Relaxed structures from a DFT study of a regular O atom near the interface of amorphous HfO2 on amorphous InGaZn4O7

They can include metastable forms and reference structures, such as a clean host or a free molecule. Learned potentials proposed many of the starting structures, and made any amorphous part.

A reaction's end (Ga11HHf40In11O157Zn44, charge +1), relaxed in r2SCAN:
264
Lattice="11 0 0 0 11 0 0 0 26.5684" pbc="T T T"
O 4.392 8.62 0.151
O 10.954 7.112 0.547
O 2.959 6.472 0.66
In 1.466 2.506 0.844
O 6.787 8.962 0.893
O 9.716 9.491 0.851
Zn 0.156 10.775 1.044
Zn 7.349 7.102 1.103
O 6.18 5.546 1.302
Zn 5.917 1.79 1.421
O 1.297 4.468 1.475
Zn 2.858 8.358 1.455
O 1.868 9.962 1.456
O 5.185 10.974 1.525
In 7.994 10.505 1.576
O 10.865 1.555 2.019
Zn 4.433 6.008 1.959
Zn 3.334 0.049 2.132
Zn 10.173 7.924 2.162
O 7.807 1.43 2.319
O 2.636 1.848 2.462
Zn 5.549 9.118 2.479
O 5.434 3.233 2.593
O 8.924 4.116 2.648
Zn 6.957 4.368 2.652
Ga 9.311 2.35 2.762
O 8.434 7.248 2.77
O 4.249 7.789 2.871
Zn 1.485 5.167 3.214
O 3.464 5.406 3.6
O 0.127 6.492 3.642
O 7.057 9.933 3.561
Zn 1 1.83 3.703
In 3.741 3.205 3.711
O 10.281 9.159 3.868
O 3.991 10.566 3.988
In 9.068 5.701 4.092
Zn 5.793 0.21 4.337
O 1.732 3.51 4.431
Zn 8.231 8.684 4.443
O 9.974 1.865 4.501
O 7.119 4.873 4.593
Ga 3.631 7.033 4.589
O 2.202 8.339 4.553
Ga 0.416 7.947 4.743
Zn 10.173 10.924 4.671
O 5.035 2.023 4.991
O 1.273 0.274 5.074
Ga 2.75 10.014 5.15
Zn 6.375 3.329 5.344
O 8.287 7.187 5.657
O 5.059 7.356 5.707
O 10.055 4.947 5.839
Zn 1.052 4.684 5.892
Zn 6.544 6.13 6.048
O 8.93 10.356 6.049
Zn 9.574 3.057 6.073
O 2.378 6.091 6.242
O 6.021 10.814 6.361
O 0.097 7.938 6.549
Ga 1.183 1.337 6.615
Zn 4.662 1.275 6.71
O 7.767 2.395 6.668
Zn 5.391 8.952 6.729
O 5.318 4.477 6.779
Ga 7.72 0.471 6.856
O 0.474 2.987 6.9
O 3.324 9.472 6.859
In 9.487 6.56 7.294
O 2.855 1.105 7.364
Zn 3.71 5.297 7.437
Zn 10.227 9.573 7.357
Zn 1.985 7.657 7.521
O 0.09 0.329 7.71
O 7.628 5.494 7.931
In 6.563 3.639 8.251
O 6.379 8.316 8.355
Ga 2.69 10.445 8.427
O 5.246 1.95 8.463
O 10.781 5.571 8.65
O 7.764 0.193 8.664
Zn 0.693 3.864 8.674
O 9.45 8.382 8.746
O 3.5 6.893 8.807
O 1.455 9.111 8.787
O 2.649 4.134 8.869
Zn 3.381 2.353 9.21
Zn 5.811 0.306 9.358
Ga 0.309 0.962 9.439
Zn 4.682 8.294 9.445
In 6.817 6.405 9.632
O 4.208 10.19 9.566
O 2.107 0.783 9.811
O 10.704 2.625 9.816
In 7.764 9.274 9.804
O 5.369 4.891 10.005
H 6.491 2.17 10.123
O 7.186 2.844 10.231
In 10.986 8.95 10.297
Zn 8.438 1.221 10.355
In 3.28 5.541 10.411
Ga 10.39 5.915 10.381
O 10.157 10.919 10.38
O 8.566 6.152 10.754
O 6.105 7.952 10.878
O 0.665 7.116 10.978
O 6.912 10.973 10.977
O 4.095 2.143 11.066
Zn 5.492 3.52 11.422
O 9.012 8.91 11.517
In 3.392 10.998 11.499
Zn 10.675 2.721 11.776
O 10.547 4.665 11.778
O 1.624 9.835 11.916
O 2.377 4.593 12.068
O 3.726 6.91 12.075
Zn 2.095 7.994 12.162
O 9.068 1.603 12.269
Zn 9.538 10.671 12.272
Zn 2.708 2.644 12.389
Zn 8.785 5.291 12.424
Ga 5.182 7.941 12.571
O 4.753 9.741 12.592
Zn 6.401 10.839 12.832
O 0.962 1.884 12.963
Zn 8.161 8 12.971
Zn 0.781 5.42 13.084
O 5.158 4.042 13.224
O 3.67 0.921 13.461
O 6.495 7.026 13.53
Zn 3.526 5.138 13.622
O 8.163 4.121 13.738
Zn 1.099 10.89 13.694
O 6.515 1.62 13.751
Ga 8.255 2.27 13.822
O 1.407 7.143 13.759
O 9.401 6.672 13.892
O 10.274 9.948 13.885
O 7.379 9.59 14.019
Zn 6.431 5.063 14.161
Zn 10.758 8.079 14.314
O 2.938 3.205 14.395
Zn 4.066 10.259 14.602
Hf 4.782 2.225 14.681
O 10.946 4.355 14.658
O 4.506 8.252 14.79
O 2.168 9.718 14.918
Hf 1.111 2.719 14.982
O 9.29 1.541 15.175
O 3.121 5.771 15.417
Hf 8.764 10.343 15.357
Hf 9.286 5.249 15.471
Hf 2.553 7.725 15.474
O 0.989 0.88 15.588
O 7.262 5.885 15.733
Hf 6.413 7.78 15.664
O 4.749 0.696 16.026
O 5.12 3.777 16.021
O 0.6 7.847 16.145
O 8.412 8.38 16.106
O 8.227 3.764 16.328
O 7.497 0.441 16.497
O 10.271 9.991 16.581
O 1.811 3.34 16.806
Hf 1.315 10.326 16.894
Hf 3.376 4.634 17.106
O 5.326 6.593 17.054
O 5.846 9.119 17.053
O 9.788 6.053 17.224
O 2.842 8.794 17.24
Hf 8.697 2.021 17.263
Hf 6.593 4.682 17.457
Hf 10.075 8.072 17.474
Hf 5.826 0.085 17.688
O 1.959 0.739 18.084
O 10.233 3.512 18.095
O 10.164 1.016 18.276
O 2.94 6.224 18.276
Hf 4.394 7.93 18.274
O 7.217 2.859 18.365
Hf 0.896 2.334 18.532
O 4.852 4.255 18.499
O 0.292 9.428 18.653
O 7.641 5.799 18.792
O 8.716 8.681 18.91
O 7.522 0.337 18.964
O 4.702 9.892 18.986
O 5.075 1.488 19.223
O 2.301 3.805 19.23
Hf 9.534 5.099 19.231
O 0.323 6.901 19.366
Hf 9.368 10.603 19.587
O 5.634 7.431 19.844
Hf 4.165 3.223 20.11
Hf 1.843 5.678 20.091
Hf 7.652 7.7 20.314
Hf 7.197 1.984 20.354
O 8.633 3.64 20.406
Hf 1.064 8.757 20.37
O 0.624 1.994 20.525
O 2.811 7.591 20.53
O 2.382 10.314 20.559
Hf 4.338 10.972 20.582
O 10.945 4.677 20.739
O 8.986 1.124 20.848
O 8.989 6.419 20.94
O 5.882 3.42 21.113
O 10.878 10.34 21.064
O 3.322 1.67 21.209
O 3.573 5.01 21.188
O 8.348 9.52 21.282
O 6.165 0.505 21.428
Hf 10.014 2.739 21.584
Hf 4.686 7.386 21.685
Hf 1.572 0.703 21.854
O 4.696 9.449 21.914
O 10.953 8.001 22.076
O 6.703 7.992 22.172
O 1.414 5.973 22.295
Hf 10.219 5.904 22.481
O 5.735 5.885 22.647
O 7.836 2.523 22.662
Hf 6.577 10.043 22.743
O 10.831 1.158 22.949
Hf 9.875 9.867 22.855
O 1.732 3.283 22.967
Hf 6.541 4.072 22.976
O 1.664 9.73 23.018
Hf 2.962 4.701 23.147
O 10.296 3.948 23.207
O 8.27 5.489 23.43
O 3.552 7.287 23.361
Hf 1.523 7.724 23.486
O 4.622 3.489 23.634
O 8.276 10.887 23.566
O 2.346 1.009 23.797
O 8.822 8.271 23.788
Hf 7.101 7.07 24.103
O 5.721 0.583 24.228
Hf 0.545 2.475 24.49
O 10.946 6.712 24.474
O 6.035 8.878 24.515
Hf 7.755 1.512 24.66
O 10.79 9.656 24.727
Hf 4.057 1.893 24.856
Zn 9.139 4.148 24.909
O 2.45 5.689 24.861
O 7.183 3.582 24.969
Hf 1.846 10.436 25.021
O 9.542 2.099 25.103
O 5.587 6.111 25.254
O 2.147 8.415 25.302
Hf 3.909 7.172 25.48
O 2.4 2.92 25.594
Hf 9.842 8.093 25.645
O 10.984 4.104 25.745
O 3.665 0.036 25.774
O 8.191 6.976 25.907
O 0.807 0.883 26.049
Hf 5.558 10.185 26.067
O 7.282 0.397 26.32
Zn 5.902 4.399 26.259
O 5.115 2.6 26.379
Hf 1.095 5.636 26.412

A reaction's end (Ga11HHf40In11O157Zn44, charge +1), relaxed in r2SCAN:
264
Lattice="11 0 0 0 11 0 0 0 26.5684" pbc="T T T"
O 4.401 8.628 0.121
O 2.957 6.495 0.649
O 10.955 7.127 0.557
In 1.457 2.544 0.834
O 6.781 8.985 0.911
O 9.725 9.506 0.878
Zn 0.161 10.799 1.037
Zn 7.323 7.12 1.105
O 6.165 5.546 1.328
Zn 5.903 1.823 1.431
Zn 2.851 8.393 1.385
O 5.177 0.008 1.49
O 1.307 4.505 1.482
O 1.856 9.98 1.519
In 7.997 10.535 1.561
Zn 4.408 6.026 1.945
O 10.852 1.597 2.011
Zn 3.334 0.097 2.108
Zn 10.177 7.943 2.177
O 7.796 1.47 2.276
O 2.618 1.884 2.468
Zn 5.536 9.213 2.481
Ga 9.291 2.385 2.746
O 5.416 3.214 2.67
O 8.886 4.15 2.688
Zn 6.912 4.382 2.713
O 8.422 7.28 2.781
O 4.263 7.837 2.831
Zn 1.47 5.209 3.226
O 3.451 5.47 3.64
O 7.055 10.006 3.581
Zn 0.973 1.861 3.696
In 3.704 3.233 3.749
O 0.114 6.534 3.662
O 10.279 9.194 3.921
O 4.024 10.569 3.951
In 9.027 5.735 4.119
Zn 5.787 0.272 4.399
O 1.692 3.546 4.443
Zn 8.193 8.69 4.397
O 9.935 1.886 4.492
Ga 3.703 7.144 4.516
O 7.068 4.886 4.654
O 2.225 8.363 4.665
Zn 10.119 10.959 4.691
Ga 0.423 7.973 4.777
O 1.312 0.356 5.093
O 4.94 2.06 5.102
Ga 2.763 10.084 5.13
Zn 6.28 3.376 5.464
O 8.237 7.232 5.656
O 5.029 7.416 5.75
Zn 0.986 4.672 5.923
O 9.996 4.973 5.862
Zn 9.513 3.079 6.048
Zn 6.507 6.167 6.097
O 8.919 10.45 6.124
O 2.262 6.011 6.431
O 6.025 10.905 6.41
Ga 1.176 1.378 6.645
O 0.05 7.933 6.569
Zn 4.567 1.229 6.802
O 7.75 2.455 6.762
Zn 5.375 9.031 6.771
O 3.427 9.803 6.85
O 0.372 2.98 6.924
O 5.348 4.482 6.931
Ga 7.704 0.535 6.952
In 9.428 6.61 7.308
Zn 10.184 9.56 7.353
Zn 3.699 5.27 7.501
O 2.799 1.305 7.559
O 0.177 0.24 7.71
Zn 1.819 7.46 7.687
O 7.606 5.604 7.975
In 6.707 3.7 8.389
O 6.339 8.404 8.389
Ga 2.617 10.457 8.455
O 5.408 1.945 8.554
Zn 0.515 3.93 8.675
O 10.65 5.63 8.724
O 7.726 0.25 8.764
O 9.438 8.385 8.759
O 1.496 9.022 8.816
O 2.486 4.196 8.927
O 3.497 6.878 8.88
H 4.833 2.226 9.312
Zn 2.765 2.375 9.349
Ga 0.129 0.889 9.431
Zn 5.824 0.263 9.55
Zn 4.614 8.34 9.479
In 6.699 6.471 9.647
O 4.157 10.246 9.599
O 10.679 2.585 9.812
In 7.8 9.3 9.832
O 1.924 0.675 9.905
O 5.333 4.882 10.004
In 0.011 8.932 10.345
O 7.376 3.139 10.396
O 10.043 10.817 10.375
Zn 8.205 1.357 10.482
In 3.272 5.502 10.477
Ga 10.266 5.936 10.477
O 4.062 2.152 10.837
O 8.416 6.115 10.884
O 6.027 8 10.895
O 0.593 7.07 11.048
O 6.94 10.924 11.121
Zn 5.568 3.398 11.354
O 8.994 8.805 11.533
In 3.315 10.944 11.525
Zn 8.419 4.269 11.657
O 10.418 4.543 11.704
Zn 10.776 2.621 11.785
O 1.573 9.741 11.911
O 2.293 4.547 12.091
O 3.718 6.854 12.133
Zn 2.076 7.916 12.208
O 9.091 1.583 12.297
Zn 9.395 10.598 12.264
Zn 2.784 2.64 12.409
Zn 8.299 7.36 12.586
Ga 5.159 7.932 12.635
O 4.699 9.733 12.608
O 1.034 1.797 12.958
Zn 6.376 10.77 12.971
Zn 0.547 5.426 13.08
O 5.139 3.993 13.153
O 3.767 1.011 13.324
O 6.556 6.99 13.433
O 8.175 4.086 13.565
Zn 3.474 5.113 13.621
Zn 1.026 10.849 13.697
O 6.56 1.605 13.78
O 1.385 7.083 13.793
Ga 8.292 2.258 13.888
O 9.572 6.628 13.881
O 10.211 9.953 13.885
Zn 6.477 5.056 14.005
Zn 10.743 8.101 14.349
O 7.183 9.561 14.275
O 2.958 3.184 14.42
O 10.926 4.235 14.619
Zn 4.087 10.262 14.593
Hf 4.826 2.248 14.672
O 4.537 8.179 14.701
O 2.21 9.708 14.839
Hf 1.138 2.672 14.99
O 9.347 1.51 15.194
Hf 9.289 5.233 15.356
O 3.118 5.745 15.436
Hf 2.592 7.704 15.422
Hf 8.752 10.307 15.386
Hf 6.525 7.825 15.544
O 1.008 0.826 15.582
O 7.28 5.875 15.623
O 4.749 0.66 15.966
O 5.127 3.762 16.019
O 8.486 8.326 16.116
O 8.201 3.73 16.225
O 0.664 7.948 16.159
O 7.519 0.466 16.513
O 10.258 9.989 16.636
O 1.82 3.304 16.809
Hf 1.326 10.264 16.869
O 5.391 6.571 17.014
O 5.882 9.103 17.003
Hf 3.381 4.624 17.123
O 9.836 6.01 17.119
Hf 8.727 2.046 17.24
O 2.923 8.78 17.17
Hf 6.612 4.707 17.384
Hf 10.123 8.013 17.484
Hf 5.84 0.07 17.652
O 1.95 0.69 18.078
O 10.246 3.502 18.07
Hf 4.476 7.918 18.193
O 10.168 1.019 18.292
O 7.247 2.872 18.339
O 2.97 6.226 18.297
Hf 0.907 2.297 18.518
O 4.886 4.26 18.486
O 0.362 9.373 18.648
O 7.695 5.812 18.735
O 8.761 8.661 18.915
O 7.508 0.304 18.975
O 4.738 9.877 18.962
O 5.086 1.487 19.19
O 2.318 3.801 19.21
Hf 9.574 5.102 19.187
O 0.269 6.821 19.3
Hf 9.363 10.599 19.567
O 5.638 7.408 19.828
Hf 4.186 3.227 20.086
Hf 1.839 5.669 20.081
Hf 7.21 1.988 20.318
Hf 7.664 7.68 20.29
O 8.65 3.638 20.386
Hf 1.081 8.777 20.388
O 0.63 1.994 20.519
O 2.759 7.564 20.596
O 2.398 10.313 20.569
Hf 4.358 10.969 20.551
O 10.95 4.665 20.743
O 8.985 1.119 20.84
O 8.98 6.396 20.939
O 5.896 3.414 21.105
O 10.877 10.343 21.051
O 3.337 1.67 21.179
O 3.571 4.996 21.188
O 8.345 9.513 21.279
O 6.166 0.514 21.419
Hf 10.012 2.739 21.573
Hf 4.69 7.37 21.666
Hf 1.586 0.722 21.843
O 4.715 9.436 21.879
O 10.954 7.981 22.065
O 6.713 7.972 22.155
O 1.407 5.943 22.312
Hf 10.218 5.892 22.47
O 7.857 2.531 22.663
O 5.736 5.878 22.654
Hf 6.599 10.027 22.7
Hf 9.89 9.867 22.848
O 1.729 3.249 22.942
O 10.841 1.147 22.95
Hf 6.54 4.063 22.97
O 1.628 9.723 23.005
Hf 2.951 4.673 23.138
O 10.303 3.939 23.211
O 8.276 5.482 23.443
O 3.566 7.305 23.358
Hf 1.533 7.709 23.471
O 8.282 10.883 23.547
O 4.622 3.48 23.629
O 2.373 0.999 23.782
O 8.837 8.264 23.783
Hf 7.112 7.074 24.095
O 5.72 0.604 24.236
Hf 0.538 2.476 24.483
O 10.957 6.718 24.489
O 6.052 8.888 24.493
Hf 7.765 1.506 24.639
O 10.776 9.679 24.742
Hf 4.063 1.892 24.862
Zn 9.136 4.143 24.904
O 2.46 5.69 24.852
O 7.175 3.572 24.969
Hf 1.838 10.44 24.996
O 9.546 2.101 25.108
O 5.603 6.119 25.264
O 2.142 8.421 25.293
Hf 3.92 7.174 25.455
O 2.393 2.929 25.575
Hf 9.846 8.102 25.646
O 3.657 0.034 25.772
O 10.987 4.108 25.756
O 8.184 7.005 25.918
Hf 5.565 10.197 26.042
O 0.821 0.891 26.05
O 7.299 0.384 26.294
Zn 5.909 4.409 26.259
O 5.09 2.628 26.403
Hf 1.092 5.657 26.398

A reaction's end (Ga11HHf40In11O157Zn44, charge +1), relaxed in HSE06:
264
Lattice="11 0 0 0 11 0 0 0 26.5684" pbc="T T T"
O 4.389 8.622 0.115
O 10.947 7.117 0.541
O 2.947 6.485 0.64
In 1.491 2.512 0.843
O 6.786 8.974 0.884
O 9.721 9.504 0.865
Zn 0.17 10.789 1.045
Zn 7.345 7.106 1.092
O 6.173 5.548 1.3
Zn 5.918 1.793 1.4
Zn 2.854 8.381 1.399
O 1.304 4.473 1.457
O 1.862 9.972 1.52
In 7.995 10.516 1.545
O 5.166 10.983 1.504
Zn 4.425 6.033 1.933
O 10.892 1.584 2.009
Zn 3.331 0.069 2.165
Zn 10.186 7.935 2.166
O 7.841 1.432 2.279
O 2.648 1.877 2.467
Zn 5.553 9.17 2.465
O 5.443 3.218 2.599
Ga 9.329 2.361 2.737
O 8.927 4.122 2.659
Zn 6.95 4.377 2.663
O 8.45 7.24 2.763
O 4.256 7.827 2.828
Zn 1.507 5.185 3.193
O 7.071 9.956 3.55
O 3.483 5.443 3.603
Zn 1.01 1.857 3.711
In 3.762 3.22 3.715
O 0.14 6.505 3.657
O 10.284 9.174 3.905
O 4.011 10.574 4.011
In 9.081 5.697 4.095
Zn 5.808 0.227 4.376
O 1.76 3.541 4.423
Zn 8.229 8.648 4.365
O 9.994 1.883 4.476
Ga 3.683 7.103 4.519
O 7.13 4.888 4.589
O 2.217 8.35 4.589
Zn 10.153 10.946 4.699
Ga 0.425 7.955 4.76
O 5.03 2.073 5.032
O 1.31 0.313 5.1
Ga 2.759 10.035 5.166
Zn 6.389 3.365 5.411
O 8.313 7.198 5.644
O 5.069 7.405 5.678
O 10.062 4.956 5.847
Zn 1.055 4.683 5.887
Zn 6.561 6.169 6.029
Zn 9.598 3.054 6.058
O 8.944 10.463 6.121
O 2.342 6.082 6.307
O 6.043 10.849 6.368
O 0.098 7.955 6.564
Ga 1.237 1.343 6.652
O 7.798 2.43 6.702
Zn 5.391 8.991 6.744
Zn 4.723 1.305 6.771
O 5.413 4.543 6.829
Ga 7.701 0.519 6.949
O 0.492 2.977 6.915
O 3.311 9.507 6.883
In 9.503 6.579 7.293
O 2.903 1.138 7.432
Zn 3.751 5.306 7.379
Zn 10.193 9.581 7.351
Zn 2.016 7.672 7.52
O 0.205 0.27 7.743
O 7.675 5.561 7.967
In 6.653 3.679 8.317
O 6.386 8.339 8.347
O 5.343 2.057 8.473
Ga 2.684 10.45 8.472
O 7.741 0.246 8.748
Zn 0.759 3.925 8.666
O 10.696 5.549 8.72
O 9.423 8.405 8.749
O 2.711 4.141 8.84
O 3.628 6.879 8.784
O 1.524 9.053 8.873
Zn 3.38 2.345 9.186
Ga 0.3 0.957 9.45
Zn 4.692 8.365 9.456
H 9.044 3.219 9.605
In 6.826 6.462 9.608
O 4.212 10.235 9.601
Zn 5.664 0.659 9.775
O 10.771 2.654 9.794
In 7.698 9.355 9.771
O 2.083 0.781 9.86
O 8.126 3.202 9.966
O 5.57 4.771 10.081
In 3.409 5.551 10.35
In 10.945 8.974 10.275
Zn 8.331 1.218 10.414
Ga 10.337 5.932 10.447
O 10.149 10.94 10.409
O 8.497 6.127 10.9
O 6.103 7.962 10.857
O 4.255 1.894 10.951
O 0.52 7.161 11.062
O 6.919 10.995 11.109
Zn 5.119 3.512 11.52
O 8.942 8.903 11.468
In 3.332 10.881 11.522
Zn 8.502 4.323 11.683
O 10.537 4.59 11.74
Zn 10.755 2.636 11.774
O 2.82 4.346 11.899
O 3.699 6.972 11.949
O 1.568 9.795 11.942
Zn 2.027 7.931 12.166
O 9.049 1.63 12.294
Zn 9.436 10.635 12.264
Zn 2.729 2.478 12.438
Zn 8.308 7.444 12.552
Ga 5.162 7.931 12.568
O 4.737 9.727 12.608
O 0.961 1.814 12.982
Zn 6.38 10.795 12.968
Zn 0.219 5.611 13.253
O 3.694 0.938 13.417
O 5.162 3.989 13.353
O 6.56 7.034 13.411
O 8.159 4.092 13.53
Zn 3.398 4.999 13.681
Zn 1.04 10.84 13.709
O 6.522 1.597 13.848
O 1.378 7.096 13.783
Ga 8.244 2.27 13.891
O 9.55 6.661 13.918
O 10.183 9.973 13.893
Zn 6.518 5.124 13.982
O 7.176 9.579 14.295
O 2.879 3.145 14.426
Zn 10.745 8.161 14.415
Zn 4.054 10.229 14.611
Hf 4.772 2.222 14.729
O 10.836 4.261 14.701
O 4.505 8.161 14.709
O 2.167 9.677 14.887
Hf 1.05 2.669 15.008
O 9.308 1.541 15.205
Hf 2.571 7.68 15.449
Hf 8.734 10.315 15.407
Hf 9.225 5.269 15.465
O 3.051 5.71 15.454
Hf 6.491 7.858 15.547
O 0.989 0.822 15.584
O 7.236 5.902 15.641
O 4.728 0.632 16.01
O 5.013 3.705 16.119
O 8.476 8.332 16.125
O 8.131 3.75 16.23
O 0.642 7.869 16.187
O 7.512 0.457 16.547
O 10.279 9.961 16.602
O 1.738 3.306 16.813
Hf 1.325 10.278 16.892
O 5.346 6.574 17.017
O 5.862 9.097 17.021
Hf 3.314 4.598 17.164
O 9.788 6.027 17.21
O 2.898 8.775 17.189
Hf 8.685 2.063 17.254
Hf 6.529 4.709 17.41
Hf 10.114 8.041 17.518
Hf 5.821 0.065 17.68
O 1.919 0.724 18.081
O 10.181 3.497 18.069
Hf 4.451 7.914 18.209
O 10.124 1.016 18.283
O 7.205 2.875 18.349
O 2.939 6.234 18.309
Hf 0.855 2.307 18.527
O 4.836 4.289 18.536
O 0.323 9.42 18.656
O 7.621 5.789 18.755
O 8.731 8.676 18.923
O 7.478 0.308 19.001
O 4.713 9.877 18.971
O 5.058 1.484 19.209
O 2.288 3.809 19.186
Hf 9.481 5.073 19.223
O 0.308 6.916 19.355
Hf 9.338 10.609 19.587
O 5.62 7.433 19.843
Hf 4.149 3.225 20.109
Hf 1.82 5.687 20.086
Hf 7.17 1.979 20.336
Hf 7.638 7.707 20.311
O 8.609 3.626 20.404
Hf 1.051 8.766 20.389
O 0.596 2 20.525
O 2.751 7.57 20.615
O 2.373 10.315 20.565
Hf 4.326 10.968 20.559
O 10.914 4.682 20.72
O 8.956 1.123 20.851
O 8.961 6.408 20.919
O 5.862 3.408 21.113
O 10.852 10.34 21.061
O 3.301 1.662 21.184
O 3.523 4.973 21.191
O 8.326 9.52 21.285
O 6.13 0.515 21.43
Hf 9.983 2.728 21.59
Hf 4.67 7.396 21.68
Hf 1.555 0.711 21.843
O 4.689 9.449 21.9
O 10.929 7.988 22.075
O 6.69 7.992 22.166
O 1.377 5.947 22.307
Hf 10.198 5.898 22.462
O 5.717 5.889 22.636
O 7.82 2.529 22.665
Hf 6.567 10.045 22.727
O 10.819 1.158 22.949
Hf 9.863 9.863 22.856
O 1.702 3.259 22.968
Hf 6.516 4.077 22.966
O 1.617 9.722 22.998
Hf 2.923 4.68 23.143
O 10.272 3.951 23.196
O 8.251 5.497 23.417
O 3.538 7.283 23.357
Hf 1.509 7.71 23.47
O 4.597 3.492 23.628
O 8.262 10.887 23.559
O 2.351 0.996 23.773
O 8.813 8.278 23.79
Hf 7.094 7.079 24.096
O 5.712 0.594 24.228
Hf 0.52 2.472 24.497
O 10.935 6.72 24.472
O 6.035 8.892 24.496
Hf 7.74 1.516 24.642
O 10.775 9.662 24.73
Hf 4.046 1.889 24.847
Zn 9.12 4.149 24.894
O 2.434 5.692 24.853
O 7.165 3.585 24.953
Hf 1.832 10.438 24.985
O 9.523 2.107 25.102
O 5.58 6.123 25.246
O 2.136 8.422 25.279
Hf 3.895 7.171 25.457
O 2.384 2.914 25.583
Hf 9.838 8.096 25.64
O 10.97 4.112 25.733
O 3.651 0.032 25.751
O 8.187 6.983 25.898
O 0.813 0.883 26.039
Hf 5.548 10.192 26.052
Zn 5.891 4.406 26.246
O 7.266 0.405 26.308
O 5.093 2.609 26.368
Hf 1.079 5.638 26.397
